Relaxed crystal structures

BaY6Si3B6O24F2 (P3m1), relaxed in r2SCAN:
{"group": "P3m1", "cell": {"a": 10.644, "c": 4.687}, "sites": [["Ba", "1a", 0, 0, -0.0074], ["Y", "3d", 0.2151, 0.7849, 0.0511], ["Y", "3d", 0.7842, 0.2158, 0.0038], ["Si", "3d", 0.4927, 0.5073, 0.6022], ["B", "6e", 0.2505, 0.0002, 0.5223], ["O", "3d", 0.1105, 0.8895, 0.4007], ["O", "3d", 0.4262, 0.5738, 0.8221], ["O", "3d", 0.5694, 0.4306, 0.7713], ["O", "3d", 0.856, 0.144, 0.4076], ["O", "6e", 0.002, 0.263, 0.8243], ["O", "6e", 0.0261, 0.3922, 0.3806], ["F", "1b", "1/3", "2/3", 0.2585], ["F", "1c", "2/3", "1/3", 0.2064]]}

BaY4Si3O13 (P63), relaxed in r2SCAN:
{"group": "P6_3", "cell": {"a": 9.41, "c": 7.018}, "sites": [["Ba", "2b", "1/3", "2/3", -0.0039], ["Y", "2b", "1/3", "2/3", 0.4977], ["Y", "6c", 0.2291, -0.005, 0.2448], ["Si", "6c", 0.3864, 0.3651, 0.2488], ["O", "6c", 0.2952, 0.4708, 0.2813], ["O", "6c", 0.5839, 0.4771, 0.2107], ["O", "6c", 0.3095, 0.2396, 0.0686], ["O", "6c", 0.3439, 0.2429, 0.4311], ["O", "2a", 0, 0, 0.2667]]}

Y5Si3O12N (P21/m), relaxed in r2SCAN:
{"group": "P2_1/m", "cell": {"a": 9.442, "b": 6.749, "c": 9.36, "beta": 119.99}, "sites": [["Y", "4f", 0.336, -0.0028, 0.6606], ["Y", "2e", 0.2305, 0.25, 1], ["Y", "2e", -0.0007, 0.25, 0.2314], ["Y", "2e", 0.7603, 0.25, 0.7554], ["Si", "2e", 0.4027, 0.25, 0.3719], ["Si", "2e", 0.6269, 0.25, 0.0261], ["Si", "2e", 0.9748, 0.25, 0.5973], ["O", "2e", 0.3146, 0.25, 0.4842], ["O", "2e", 0.5091, 0.25, 0.8279], ["O", "2e", 0.1692, 0.25, 0.6695], ["N", "2e", 0.6061, 0.25, 0.4719], ["O", "2e", 0.5263, 0.25, 0.1257], ["O", "2e", 0.8689, 0.25, 0.3959], ["O", "4f", 0.3316, 0.0612, 0.2422], ["O", "4f", 0.7486, 0.0589, 0.0902], ["O", "4f", 0.9177, 0.0579, 0.661], ["O", "2e", -0.0024, 0.25, -0.0026]]}

Ca2InAl2Si3O12F (P21/m), relaxed in r2SCAN:
{"group": "P2_1/m", "cell": {"a": 8.885, "b": 5.717, "c": 10.271, "beta": 114.95}, "sites": [["Ca", "2e", 0.7604, 0.75, 0.153], ["Ca", "2e", 0.5849, 0.75, 0.4229], ["Si", "2e", 0.3418, 0.75, 0.0433], ["Si", "2e", 0.6986, 0.25, 0.2756], ["Si", "2e", 0.1892, 0.75, 0.3265], ["Al", "2a", 0, 0, 0], ["Al", "2c", 0, 0, 0.5], ["In", "2e", 0.3023, 0.25, 0.2215], ["O", "4f", 0.2341, 0.9898, 0.0333], ["O", "4f", 0.3137, 0.9745, 0.3676], ["O", "4f", 0.8132, 0.0187, 0.3314], ["O", "2e", 0.0461, 0.25, 0.1169], ["O", "2e", 0.0501, 0.75, 0.1554], ["O", "2e", 0.0788, 0.75, 0.421], ["O", "2e", 0.5128, 0.75, 0.1821], ["O", "2e", 0.5545, 0.25, 0.3302], ["O", "2e", 0.616, 0.25, 0.0985], ["F", "2e", 0.0979, 0.25, 0.447]]}

Ca2Ga3Si3O12F (P21/m), relaxed in r2SCAN:
{"group": "P2_1/m", "cell": {"a": 8.812, "b": 5.793, "c": 10.376, "beta": 116.08}, "sites": [["Ca", "2e", 0.7515, 0.75, 0.1435], ["Ca", "2e", 0.5891, 0.75, 0.4138], ["Si", "2e", 0.3418, 0.75, 0.0409], ["Si", "2e", 0.6795, 0.25, 0.2675], ["Si", "2e", 0.1898, 0.75, 0.3226], ["Ga", "2a", 0, 0, 0], ["Ga", "2c", 0, 0, 0.5], ["Ga", "2e", 0.2968, 0.25, 0.2459], ["O", "4f", 0.2345, 0.9859, 0.0264], ["O", "4f", 0.3137, 0.9768, 0.3631], ["O", "4f", 0.7962, 0.0205, 0.3295], ["O", "2e", 0.0693, 0.25, 0.1326], ["O", "2e", 0.0485, 0.75, 0.1541], ["O", "2e", 0.0772, 0.75, 0.414], ["O", "2e", 0.5142, 0.75, 0.1825], ["O", "2e", 0.5262, 0.25, 0.3119], ["O", "2e", 0.6025, 0.25, 0.0926], ["F", "2e", 0.1052, 0.25, 0.441]]}

Ca2InGa2Si3O12F (P21/m), relaxed in r2SCAN:
{"group": "P2_1/m", "cell": {"a": 8.935, "b": 5.828, "c": 10.343, "beta": 115.3}, "sites": [["Ca", "2e", 0.7571, 0.75, 0.1475], ["Ca", "2e", 0.5822, 0.75, 0.4239], ["Si", "2e", 0.3493, 0.75, 0.0479], ["Si", "2e", 0.7002, 0.25, 0.2694], ["Si", "2e", 0.1944, 0.75, 0.3279], ["Ga", "2a", 0, 0, 0], ["Ga", "2c", 0, 0, 0.5], ["In", "2e", 0.3088, 0.25, 0.2231], ["O", "4f", 0.2443, 0.9884, 0.0377], ["O", "4f", 0.3183, 0.9716, 0.3656], ["O", "4f", 0.8167, 0.0234, 0.3199], ["O", "2e", 0.051, 0.25, 0.1231], ["O", "2e", 0.0497, 0.75, 0.1601], ["O", "2e", 0.09, 0.75, 0.4262], ["O", "2e", 0.5196, 0.75, 0.187], ["O", "2e", 0.5609, 0.25, 0.3288], ["O", "2e", 0.6082, 0.25, 0.0927], ["F", "2e", 0.1184, 0.25, 0.4549]]}

Ba3Hf3Si2O13 (P-62m), relaxed in r2SCAN:
{"group": "P-62m", "cell": {"a": 9.294, "c": 8.096}, "sites": [["Ba", "3g", 0.5978, 0, 0.5], ["Ba", "3f", 0.6029, 0, 0], ["Hf", "6i", 0.2358, 0, 0.2502], ["Si", "4h", "1/3", "2/3", 0.2088], ["O", "2c", "1/3", "2/3", 0], ["O", "3f", 0.2761, 0, 0], ["O", "3g", 0.2465, 0, 0.5], ["O", "6i", 0.7988, 0, 0.2403], ["O", "12l", 0.5036, 0.1685, 0.2671]]}

Ba3Sn3Si2O13 (P-62m), relaxed in r2SCAN:
{"group": "P-62m", "cell": {"a": 9.235, "c": 7.964}, "sites": [["Ba", "3g", 0.6101, 0, 0.5], ["Ba", "3f", 0.5989, 0, 0], ["Sn", "6i", 0.2353, 0, 0.2489], ["Si", "4h", "1/3", "2/3", 0.212], ["O", "2c", "1/3", "2/3", 0], ["O", "3f", 0.2862, 0, 0], ["O", "3g", 0.2337, 0, 0.5], ["O", "6i", 0.7969, 0, 0.233], ["O", "12l", 0.4996, 0.1704, 0.2726]]}

Ca2InGa2GeSi2O12F (P21/m), relaxed in r2SCAN:
{"group": "P2_1/m", "cell": {"a": 9.066, "b": 5.848, "c": 10.478, "beta": 116.11}, "sites": [["Ca", "2e", 0.7528, 0.75, 0.1444], ["Ca", "2e", 0.5858, 0.75, 0.4237], ["Si", "2e", 0.3496, 0.75, 0.0495], ["Si", "2e", 0.7045, 0.25, 0.2666], ["Ge", "2e", 0.1973, 0.75, 0.3289], ["Ga", "2a", 0, 0, 0], ["Ga", "2c", 0, 0, 0.5], ["In", "2e", 0.3148, 0.25, 0.2215], ["O", "4f", 0.2448, 0.9861, 0.04], ["O", "4f", 0.3321, 0.9826, 0.3704], ["O", "4f", 0.8206, 0.0238, 0.3167], ["O", "2e", 0.0565, 0.25, 0.124], ["O", "2e", 0.0386, 0.75, 0.1517], ["O", "2e", 0.0892, 0.75, 0.4333], ["O", "2e", 0.5208, 0.75, 0.187], ["O", "2e", 0.5667, 0.25, 0.3236], ["O", "2e", 0.6116, 0.25, 0.0906], ["F", "2e", 0.1208, 0.25, 0.4583]]}

Ca2InGa2GeSi2O12F (P21/m), relaxed in r2SCAN:
{"group": "P2_1/m", "cell": {"a": 8.941, "b": 5.894, "c": 10.37, "beta": 114.97}, "sites": [["Ca", "2e", 0.7701, 0.75, 0.1587], ["Ca", "2e", 0.5815, 0.75, 0.4294], ["Ge", "2e", 0.3508, 0.75, 0.0475], ["Si", "2e", 0.6968, 0.25, 0.2751], ["Si", "2e", 0.1942, 0.75, 0.3265], ["Ga", "2a", 0, 0, 0], ["Ga", "2c", 0, 0, 0.5], ["In", "2e", 0.3062, 0.25, 0.2219], ["O", "4f", 0.2404, 0.0049, 0.0344], ["O", "4f", 0.3165, 0.9704, 0.3637], ["O", "4f", 0.8152, 0.0275, 0.3243], ["O", "2e", 0.0468, 0.25, 0.1226], ["O", "2e", 0.0541, 0.75, 0.1587], ["O", "2e", 0.0835, 0.75, 0.4198], ["O", "2e", 0.5313, 0.75, 0.1966], ["O", "2e", 0.5588, 0.25, 0.3364], ["O", "2e", 0.5982, 0.25, 0.1], ["F", "2e", 0.1175, 0.25, 0.4546]]}

Ca2InGa2GeSi2O12F (P21/m), relaxed in r2SCAN:
{"group": "P2_1/m", "cell": {"a": 9.155, "b": 5.755, "c": 10.537, "beta": 116.28}, "sites": [["Ca", "2e", 0.7459, 0.75, 0.139], ["Ca", "2e", 0.5973, 0.75, 0.4338], ["Si", "2e", 0.3458, 0.75, 0.057], ["Si", "2e", 0.7195, 0.25, 0.2624], ["Ga", "2e", 0.2003, 0.75, 0.3273], ["Ga", "2a", 0, 0, 0], ["Ge", "2c", 0, 0, 0.5], ["In", "2e", 0.3391, 0.25, 0.2335], ["O", "4f", 0.2381, 0.9894, 0.0471], ["O", "4f", 0.3411, 0.9908, 0.3679], ["O", "4f", 0.8341, 0.0215, 0.3079], ["F", "2e", 0.0512, 0.25, 0.1401], ["O", "2e", 0.0282, 0.75, 0.1315], ["O", "2e", 0.0983, 0.75, 0.4431], ["O", "2e", 0.5194, 0.75, 0.1877], ["O", "2e", 0.5856, 0.25, 0.3198], ["O", "2e", 0.6242, 0.25, 0.0861], ["O", "2e", 0.111, 0.25, 0.4712]]}
